Relaxed crystal structures

CeNiAl4 (Cmcm), relaxed in r2SCAN:
{"group": "Cmcm", "cell": {"a": 4.113, "b": 15.631, "c": 6.597}, "sites": [["Ce", "4c", 0, 0.1144, 0.25], ["Ni", "4c", 0, 0.7743, 0.25], ["Al", "8f", 0, 0.3089, 0.0537], ["Al", "4c", 0, 0.9211, 0.25], ["Al", "4b", 0, 0.5, 0]]}
